Relaxed surfaces of AgNaK2Al4S8 (P21/c)

Miller indices refer to the conventional cell with roughly a = 6.4 Å, b = 12.6 Å, c = 17.8 Å, beta = 90.2°. A slab's termination, or an adsorbate's site, needn't be the most stable one. Unless it was free, the lattice is the bulk crystal's, which may come from another functional.

A (001) slab (4 Ag, 16 Al, 8 K, 4 Na and 32 S atoms), relaxed in r2SCAN+rVV10 with the first 28 atoms held:
64
Lattice="6.4346 0 0 0 12.7284 0 0 0 31.5469" pbc="T T F"
Ag 5.037 12.65 12.201
Na 4.719 6.47 12.338
Al 1.518 9.858 12.521
Al 1.75 3.536 12.551
S 2.502 11.873 12.838
S 0.736 5.492 13.032
K 5.231 3.22 14.195
K 4.437 9.769 14.29
S 2.254 2.428 14.394
S 1.014 8.816 14.42
Al 1.691 0.273 14.639
S 5.899 12.591 14.747
Al 1.562 6.654 14.797
S 3.741 6.077 14.961
S 2.703 12.442 16.586
Al 4.882 0.29 16.75
S 0.545 6.227 16.8
Al 4.753 6.637 16.908
S 5.431 2.452 17.126
S 4.19 8.792 17.153
K 2.007 3.404 17.257
K 1.213 9.585 17.352
S 5.708 11.856 18.515
S 3.942 5.508 18.709
Al 4.926 3.493 19.026
Al 4.694 9.9 18.996
Na 1.726 0.106 19.209
Ag 1.407 6.286 19.346
S 2.507 6.116 7.841
K 2.052 2.779 7.952
K 1.3 9.193 7.999
S 0.903 12.425 8.205
S 5.458 3.78 8.271
S 4.303 10.227 8.304
Al 4.398 5.681 8.656
Al 5.481 11.923 9.124
S 5.679 7.132 9.752
S 4.068 0.781 9.897
Al 4.598 9.059 10.14
Al 5.014 2.787 10.207
Na 1.638 6.134 10.408
Ag 1.605 0.165 10.561
S 3.547 4.161 11.28
S 6.047 10.398 11.308
S 2.868 8.443 11.423
S 0.314 2.203 11.495
S 3.576 2.079 20.124
S 6.131 8.567 20.052
S 0.398 4.033 20.239
S 2.897 10.525 20.267
Ag 4.84 6.529 20.986
Na 4.807 12.498 21.139
Al 1.43 9.151 21.34
Al 1.846 2.694 21.407
S 2.377 7.145 21.65
S 0.765 0.768 21.795
Al 0.964 5.559 22.422
Al 2.047 12.045 22.891
S 2.142 3.863 23.243
S 5.542 6.061 23.342
S 0.986 10.144 23.276
K 5.144 2.829 23.548
K 4.392 9.143 23.595
S 3.937 12.48 23.706

A (102) slab (8 Ag, 32 Al, 16 K, 8 Na and 64 S atoms), relaxed in r2SCAN+rVV10 with the first 48 atoms held:
128
Lattice="12.7284 0 0 0 21.8097 0 0 0 25.9517" pbc="T T F"
S 10.585 1.63 11.03
S 8.507 12.535 11.03
S 10.276 5.18 11.213
S 3.912 8.556 11.18
S 8.816 16.085 11.213
S 2.452 19.461 11.18
S 2.143 1.201 11.362
S 4.221 12.106 11.362
S 7.22 3.025 11.481
S 11.873 13.929 11.481
Al 9.192 10.5 11.688
Al 9.9 21.405 11.688
Al 6.091 4.957 11.889
Al 12.439 5.161 11.878
Al 2.871 10.387 11.893
Al 0.273 15.862 11.889
Al 6.654 16.065 11.878
Al 3.493 21.292 11.893
S 3.936 4.427 12.199
S 0.137 7.378 12.238
S 7.237 9.513 12.223
S 2.428 15.332 12.199
S 6.227 18.283 12.238
S 11.856 20.418 12.223
Na 12.622 1.313 12.976
Na 6.47 12.218 12.976
K 9.508 7.43 13.103
K 9.585 18.335 13.103
Ag 6.442 1.015 13.152
Ag 12.65 11.92 13.152
S 10.491 10.531 13.538
S 8.602 21.436 13.538
S 0.287 4.008 13.734
K 2.96 6.885 13.688
S 6.077 14.913 13.734
K 3.404 17.79 13.688
K 9.324 3.055 13.9
S 6.651 5.932 13.854
K 9.769 13.96 13.9
S 12.442 16.837 13.854
S 2.237 10.314 14.05
S 4.127 21.219 14.05
Ag 0.078 8.925 14.436
Ag 6.286 19.83 14.436
K 3.144 2.51 14.485
K 3.22 13.415 14.485
Na 6.258 8.627 14.612
Na 0.106 19.532 14.612
K 9.777 0.321 8.049
K 9.482 11.384 8.081
S 8.94 3.657 8.207
S 10.324 14.379 8.211
S 0.346 7.818 8.444
S 5.909 18.926 8.429
K 3.373 20.996 8.413
K 8.713 7.15 8.456
S 6.421 9.732 8.546
K 3.029 10.384 8.463
K 9.032 17.43 8.458
S 0.048 20.679 8.531
S 4.004 3.262 8.615
S 2.426 14.056 8.622
Ag 6.482 4.061 8.664
Na 11.718 5.404 8.66
Ag 12.712 15.112 8.658
K 3.067 6.315 9.232
K 3.379 17.202 9.207
Na 6.224 12.386 9.5
Na 0.173 1.354 9.55
Ag 5.475 1.725 9.753
Ag 0.767 12.745 9.831
S 0.867 4.163 10.174
S 6.425 6.408 10.206
S 10.271 9.245 10.188
S 5.519 15.093 10.16
S 12.532 17.299 10.197
S 8.813 20.165 10.183
Al 9.216 3.363 10.382
Al 12.463 8.633 10.359
Al 6.061 8.708 10.448
Al 9.882 14.291 10.363
Al 0.272 19.572 10.414
Al 6.609 19.567 10.359
Al 2.922 3.216 10.602
Al 3.499 14.166 10.603
S 0.819 10.586 10.979
S 5.563 21.532 11.045
S 6.503 2.581 15.244
S 12.621 13.47 15.229
S 0.879 0.348 15.322
S 10.434 5.565 15.34
S 5.521 11.196 15.388
S 8.666 16.485 15.394
Al 6.047 4.77 15.721
Al 12.582 4.941 15.743
Al 9.853 10.466 15.705
Al 0.297 15.725 15.75
Al 6.512 15.919 15.728
Al 9.263 21.309 15.707
Al 3.467 10.39 15.965
Al 2.875 21.236 15.978
S 0.853 6.923 16.262
S 8.474 8.708 16.302
S 5.468 17.859 16.265
S 10.65 19.63 16.268
Al 5.882 0.792 16.39
S 10.173 1.439 16.43
Al 8.865 6.542 16.41
Al 0.459 11.734 16.421
Al 6.76 12.699 16.429
S 2.457 15.631 16.42
Al 12.32 1.695 16.472
S 3.921 4.7 16.496
S 8.902 12.343 16.467
Al 10.266 17.483 16.467
S 4.225 8.349 16.677
S 11.814 10.055 16.729
S 2.05 19.276 16.689
S 7.273 20.962 16.721
Al 2.921 6.582 16.757
Al 3.374 17.554 16.752
S 5.958 14.459 17.343
S 3.946 0.772 17.371
S 0.361 3.515 17.365
S 2.397 11.637 17.421
S 7.267 5.54 17.489
S 11.806 16.369 17.491
Na 6.499 8.122 18.175

A (101) slab (8 Ag, 32 Al, 16 K, 8 Na and 64 S atoms), relaxed in r2SCAN+rVV10 with the first 50 atoms held:
128
Lattice="12.7284 0 0 0 18.7484 0 0 0 28.156" pbc="T T F"
K 9.324 9.492 11.688
S 6.227 2.707 11.915
Al 6.654 0.477 12.184
Al 0.273 0.284 12.251
S 8.602 6.097 12.291
S 8.507 15.597 12.348
K 3.144 9.131 12.402
S 10.3 12.266 12.438
S 11.873 17.063 12.395
K 9.585 2.997 12.732
S 0.856 13.813 12.739
S 2.428 18.609 12.696
S 4.127 6.03 12.843
S 4.221 15.278 12.786
Al 6.075 11.651 12.95
Al 12.456 11.843 12.883
S 6.502 9.42 13.219
K 3.404 2.635 13.446
Al 9.192 13.825 13.544
Ag 6.286 4.803 13.599
S 3.912 11.816 13.594
S 0.872 7.373 13.824
Al 2.871 13.773 13.772
S 12.442 1.766 13.869
Na 0.106 4.565 13.851
S 7.237 13.025 14.332
Na 6.47 15.833 14.305
S 6.077 18.632 14.287
Al 9.235 6.625 14.384
Al 2.828 6.573 14.612
S 10.276 8.582 14.562
Ag 12.65 15.595 14.557
K 9.769 17.762 14.71
S 0.137 10.978 14.937
Al 12.439 8.747 15.206
Al 6.091 8.555 15.273
S 10.491 14.368 15.313
S 10.585 5.12 15.37
S 7.22 6.585 15.417
K 3.22 17.401 15.424
S 8.792 1.788 15.46
S 3.936 8.132 15.718
S 5.508 3.335 15.761
S 2.143 4.8 15.808
K 9.508 11.267 15.754
Al 6.637 1.365 15.905
S 2.237 14.301 15.865
Al 0.29 1.173 15.972
S 12.591 17.691 16.241
K 2.96 10.906 16.468
S 0.596 9.633 7.679
S 12.32 3.872 7.856
Na 0.128 6.492 7.886
K 2.763 13.543 8.089
K 10.1 1.255 8.539
S 9.869 10.912 8.524
S 12.536 13.198 8.554
Al 9.027 8.956 8.691
Al 12.142 11.1 8.916
S 6.86 8.686 9.031
S 10.262 16.83 9.116
S 8.614 4.036 9.285
S 10.414 7.379 9.254
K 2.91 0.884 9.386
Al 1.856 9.395 9.437
S 5.315 5.632 9.614
S 2.38 16.381 9.63
Ag 12.69 17.065 9.563
S 3.655 10.76 9.669
K 9.758 13.867 9.675
Al 5.809 10.442 9.823
Al 0.171 3.461 9.877
S 2.025 7.236 9.924
S 12.592 1.206 10.259
Al 6.728 4.139 10.361
Al 9.84 5.501 10.413
Ag 0.753 14.535 10.404
S 2.296 3.659 10.721
Al 3.357 5.572 10.749
S 5.413 17.964 10.727
S 6.773 12.12 10.828
Na 6.217 15.293 10.905
S 0.178 10.323 11.054
Al 9.896 17.166 11.252
S 11.718 4.804 11.351
Na 12.427 7.469 11.387
Al 3.453 17.031 11.503
S 8.816 0.35 11.62
Ag 6.348 7.136 11.617
S 2.452 1.3 16.536
Ag 12.712 13.262 16.539
Al 9.817 3.367 16.653
Na 6.063 12.928 16.769
S 5.353 15.594 16.805
Al 3.531 3.232 16.904
S 6.543 10.075 17.102
Na 12.581 5.105 17.251
S 0.409 8.278 17.328
S 11.777 2.433 17.429
Al 9.721 14.826 17.407
S 8.66 16.739 17.435
Al 3.476 14.897 17.743
Ag 7.117 5.863 17.752
Al 0.363 16.258 17.795
S 6.228 0.444 17.897
S 8.389 13.162 18.232
Al 12.173 9.956 18.333
Al 6.535 16.936 18.279
S 8.744 4.017 18.526
K 3.394 6.531 18.481
S 10.019 9.638 18.487
S 11.679 14.766 18.542
Ag 6.326 3.333 18.593
Al 8.221 11.003 18.719
K 9.274 0.766 18.77
S 4.05 13.018 18.902
S 2.249 16.362 18.871
S 3.897 3.568 19.04
S 0.496 11.711 19.125
Al 5.777 9.298 19.24
Al 2.663 11.442 19.465
K 3.736 0.394 19.617
S 6.172 7.2 19.602
S 3.505 9.486 19.632
K 9.127 6.854 20.067
Na 6.492 13.905 20.27
S 5.956 16.526 20.3
S 6.96 10.765 20.477
